Relaxed surfaces of ZrSiO4 (I41/amd)

Miller indices refer to the conventional cell with roughly a = 6.6 Å, c = 6.0 Å. A slab's termination, or an adsorbate's site, needn't be the most stable one. Unless it was free, the lattice is the bulk crystal's, which may come from another functional.

A (100) slab (32 O, 8 Si and 8 Zr atoms), relaxed in r2SCAN+rVV10:
48
Lattice="5.9845 0 0 0 6.6068 0 0 0 27.3465" pbc="T T F"
O 0.495 1.652 7.552
O 5.49 4.955 7.552
O 4.128 0.464 8.594
Si 5.268 1.652 8.61
O 4.128 2.839 8.594
O 1.857 3.768 8.594
Si 0.717 4.955 8.61
O 1.857 6.143 8.594
Zr 2.179 1.652 8.764
Zr 3.806 4.955 8.764
O 0.258 1.652 9.955
O 5.726 4.955 9.955
O 2.643 1.652 10.805
O 3.342 4.955 10.805
O 4.8 0.43 12.022
Zr 0.727 1.652 12.021
Si 3.733 1.652 12.02
O 4.8 2.873 12.022
O 1.185 3.733 12.022
Si 2.252 4.955 12.02
Zr 5.257 4.955 12.021
O 1.185 6.177 12.022
O 2.669 1.652 13.24
O 3.315 4.955 13.24
O 0.323 1.652 14.106
O 5.661 4.955 14.106
O 4.177 0.43 15.324
Zr 2.265 1.652 15.326
Si 5.244 1.652 15.327
O 4.177 2.873 15.324
O 1.808 3.733 15.324
Si 0.741 4.955 15.327
Zr 3.72 4.955 15.326
O 1.808 6.177 15.324
O 0.349 1.652 16.541
O 5.635 4.955 16.541
O 2.734 1.652 17.392
O 3.251 4.955 17.392
Zr 0.814 1.652 18.582
Zr 5.171 4.955 18.582
Si 3.709 1.652 18.737
Si 2.276 4.955 18.737
O 4.849 0.464 18.752
O 4.849 2.839 18.752
O 1.136 3.768 18.752
O 1.136 6.143 18.752
O 2.497 1.652 19.795
O 3.487 4.955 19.795

A (310) slab (40 O, 10 Si and 10 Zr atoms), relaxed in r2SCAN+rVV10:
60
Lattice="5.9845 0 0 -2.9923 10.4462 0 0 0 26.7129" pbc="T T F"
O 2.404 9.789 7.54
O 2.024 0.413 8.07
Si -2.272 9.963 8.515
O 3.422 6.349 8.585
Zr 0.711 9.852 8.73
O -1.28 8.684 8.945
O 1.088 7.848 9.16
Si 2.227 6.723 9.588
O 2.47 3.252 9.673
Zr -0.886 6.777 9.734
O 2.749 10.389 9.814
O 1.087 5.608 9.962
O -1.161 4.717 10.255
O 3.309 0.107 10.639
Si 3.688 3.607 10.663
Zr 0.792 3.675 10.816
O 3.197 7.15 10.862
O 4.82 2.462 11.005
O 1.165 1.678 11.48
O -0.379 7.437 11.661
Si 2.24 0.511 11.806
Zr 5.251 0.523 11.776
O 2.738 4.069 11.933
O -1.82 9.794 12.188
O 1.777 8.979 12.419
O 0.351 4.33 12.738
Si 0.716 7.818 12.81
Zr 3.681 7.829 12.82
O 3.33 0.91 12.936
O 1.785 6.664 13.209
O 4.199 5.871 13.504
O -0.338 1.179 13.777
Si -0.716 4.718 13.903
Zr 2.303 4.707 13.893
O -0.351 8.205 13.975
O 4.208 3.556 14.294
O 1.82 2.742 14.525
O 3.247 8.466 14.78
Si 0.753 1.578 14.906
Zr 3.725 1.566 14.937
O 0.379 5.098 15.051
O 1.827 0.411 15.233
O 1.164 10.073 15.708
O 2.788 5.385 15.851
Zr -0.792 8.861 15.897
Si 2.296 8.928 16.05
O -0.317 1.982 16.074
O 1.161 7.818 16.458
O -1.087 6.927 16.75
O 3.235 2.146 16.899
Zr 0.886 5.759 16.979
O -2.47 9.283 17.04
Si 3.757 5.813 17.125
O -1.088 4.688 17.553
O 1.28 3.851 17.768
Zr -0.711 2.684 17.983
O 2.563 6.187 18.128
Si 2.272 2.572 18.198
O 0.968 1.676 18.643
O 3.58 2.747 19.173

A (110) slab (24 O, 6 Si and 6 Zr atoms), relaxed in r2SCAN+rVV10:
36
Lattice="5.5478 0 0 -2.32 5.0394 0 0 0 28.402" pbc="T T F"
O 0.764 0.168 7.429
O 3.624 2.352 7.429
Si -1.74 3.78 8.22
Zr 2.194 1.26 8.449
O 2.462 3.48 9.165
O -0.394 4.079 9.165
O 3.645 0.837 9.861
O 0.743 1.683 9.861
Si -0.58 1.26 10.713
Zr 1.034 3.78 10.686
O -0.725 2.622 11.568
O 2.792 4.937 11.568
O 2.053 2.624 12.162
O 0.015 4.935 12.162
Si 2.194 1.26 13.029
Zr -1.74 3.78 13.034
O 0.892 0.824 13.895
O 3.496 1.695 13.895
O -0.268 3.344 14.507
O 2.336 4.215 14.507
Zr -0.58 1.26 15.368
Si 1.034 3.78 15.373
O 3.213 0.105 16.24
O 1.175 2.415 16.24
O 0.435 0.103 16.834
O 3.952 2.417 16.834
Zr 2.194 1.26 17.716
Si -1.74 3.78 17.689
O 2.485 3.356 18.541
O -0.417 4.203 18.541
O 3.622 0.96 19.237
O 0.766 1.56 19.237
Zr 1.034 3.78 19.953
Si -0.58 1.26 20.182
O -0.396 2.687 20.973
O 2.464 4.872 20.973

A (100) slab (48 O, 12 Si and 12 Zr atoms), relaxed in r2SCAN+rVV10 with the first 24 atoms held:
72
Lattice="5.9845 0 0 0 6.6068 0 0 0 33.9533" pbc="T T F"
O 0.323 1.652 14.107
O 5.661 4.955 14.107
O 4.165 0.434 15.325
Zr 2.244 1.652 15.325
Si 5.236 1.652 15.325
O 4.165 2.87 15.325
O 1.819 3.737 15.325
Si 0.748 4.955 15.325
Zr 3.74 4.955 15.325
O 1.819 6.173 15.325
O 0.323 1.652 16.543
O 5.661 4.955 16.543
O 2.669 1.652 17.41
O 3.316 4.955 17.41
O 4.812 0.434 18.628
Zr 0.748 1.652 18.628
Si 3.74 1.652 18.628
O 4.812 2.87 18.628
O 1.173 3.737 18.628
Si 2.244 4.955 18.628
Zr 5.236 4.955 18.628
O 1.173 6.173 18.628
O 2.669 1.652 19.846
O 3.316 4.955 19.846
O 0.495 1.652 7.551
O 5.49 4.955 7.551
O 4.128 0.464 8.594
Si 5.268 1.652 8.609
O 4.128 2.839 8.594
O 1.856 3.767 8.594
Si 0.717 4.955 8.609
O 1.856 6.143 8.594
Zr 2.179 1.652 8.764
Zr 3.806 4.955 8.764
O 0.258 1.652 9.954
O 5.726 4.955 9.954
O 2.643 1.652 10.805
O 3.341 4.955 10.805
O 4.799 0.43 12.024
Zr 0.728 1.652 12.02
Si 3.731 1.652 12.022
O 4.799 2.873 12.024
O 1.185 3.734 12.024
Si 2.253 4.955 12.022
Zr 5.257 4.955 12.02
O 1.185 6.176 12.024
O 2.665 1.652 13.24
O 3.32 4.955 13.24
O 0.328 1.652 20.713
O 5.657 4.955 20.713
O 4.178 0.43 21.929
Zr 2.265 1.652 21.934
Si 5.246 1.652 21.931
O 4.178 2.873 21.929
O 1.807 3.734 21.929
Si 0.739 4.955 21.931
Zr 3.72 4.955 21.934
O 1.807 6.176 21.929
O 0.349 1.652 23.148
O 5.636 4.955 23.148
O 2.734 1.652 23.999
O 3.251 4.955 23.999
Zr 0.813 1.652 25.189
Zr 5.171 4.955 25.189
Si 3.709 1.652 25.344
Si 2.275 4.955 25.344
O 4.849 0.464 25.359
O 4.849 2.839 25.359
O 1.136 3.767 25.359
O 1.136 6.143 25.359
O 2.497 1.652 26.402
O 3.487 4.955 26.402
